Relaxed structures: Fe5CoSi2

In Fe5CoSi2, one Co atom in 4 was replaced by Ni or Pt. All runs used one cell of 32 atoms, in which the atoms and the lattice relaxed.

Fe5CoSi2 (P-4m2), spin-polarized, relaxed in r2SCAN:
{"group": "P-4m2", "cell": {"a": 3.979, "c": 5.56}, "sites": [["Co", "1d", 0, 0, 0.5], ["Fe", "1a", 0, 0, 0], ["Fe", "1b", 0.5, 0.5, 0], ["Fe", "1c", 0.5, 0.5, 0.5], ["Fe", "2g", 0, 0.5, 0.2495], ["Si", "2g", 0, 0.5, 0.7429]]}

Ni substituting for Co in Fe5CoSi2 (P-4m2), 1 in 4, spin-polarized, relaxed in r2SCAN:
{"group": "I-4m2", "cell": {"a": 7.961, "c": 11.138}, "sites": [["Co", "2a", 0, 0, 0], ["Co", "4f", 0, 0.5, 0], ["Fe", "2c", 0, 0.5, 0.25], ["Fe", "2d", 0, 0.5, 0.75], ["Fe", "4e", 0, 0, 0.251], ["Fe", "8g", 0.2489, 0.2489, 0.5], ["Fe", "8h", 0.25, 0.25, 0.25], ["Fe", "8i", 0, 0.2499, 0.1251], ["Fe", "8i", 0, 0.2527, 0.6265], ["Ni", "2b", 0, 0, 0.5], ["Si", "8i", 0, 0.2481, 0.8791], ["Si", "8i", 0, 0.2519, 0.3773]]}

Ni substituting for Co in Fe5CoSi2 (P-4m2), 1 in 4, spin-polarized, relaxed in PBEsol:
{"group": "I-4m2", "cell": {"a": 7.822, "c": 11.056}, "sites": [["Co", "2a", 0, 0, 0], ["Co", "4f", 0, 0.5, 0.0001], ["Fe", "2c", 0, 0.5, 0.25], ["Fe", "2d", 0, 0.5, 0.75], ["Fe", "4e", 0, 0, 0.2511], ["Fe", "8g", 0.2489, 0.2489, 0.5], ["Fe", "8h", 0.2498, 0.2502, 0.25], ["Fe", "8i", 0, 0.2499, 0.1262], ["Fe", "8i", 0, 0.2521, 0.6275], ["Ni", "2b", 0, 0, 0.5], ["Si", "8i", 0, 0.2493, 0.876], ["Si", "8i", 0, 0.2515, 0.375]]}

Pt substituting for Co in Fe5CoSi2 (P-4m2), 1 in 4, spin-polarized, relaxed in r2SCAN:
{"group": "I-4m2", "cell": {"a": 8.031, "c": 11.153}, "sites": [["Co", "2a", 0, 0, 0], ["Co", "4f", 0, 0.5, 0.0003], ["Fe", "2c", 0, 0.5, 0.25], ["Fe", "2d", 0, 0.5, 0.75], ["Fe", "4e", 0, 0, 0.2499], ["Fe", "8g", 0.2493, 0.2493, 0.5], ["Fe", "8h", 0.2499, 0.2501, 0.75], ["Fe", "8i", 0, 0.2494, 0.1249], ["Fe", "8i", 0, 0.2591, 0.6296], ["Pt", "2b", 0, 0, 0.5], ["Si", "8i", 0, 0.2487, 0.8792], ["Si", "8i", 0, 0.2599, 0.3736]]}

Pt substituting for Co in Fe5CoSi2 (P-4m2), 1 in 4, spin-polarized, relaxed in PBEsol:
{"group": "I-4m2", "cell": {"a": 7.866, "c": 11.124}, "sites": [["Co", "2a", 0, 0, 0], ["Co", "4f", 0, 0.5, 0.0003], ["Fe", "2c", 0, 0.5, 0.25], ["Fe", "2d", 0, 0.5, 0.75], ["Fe", "4e", 0, 0, 0.2499], ["Fe", "8g", 0.25, 0.25, 0], ["Fe", "8h", 0.2497, 0.2503, 0.25], ["Fe", "8i", 0, 0.2493, 0.126], ["Fe", "8i", 0, 0.2588, 0.631], ["Pt", "2b", 0, 0, 0.5], ["Si", "8i", 0, 0.2483, 0.8766], ["Si", "8i", 0, 0.2585, 0.3716]]}
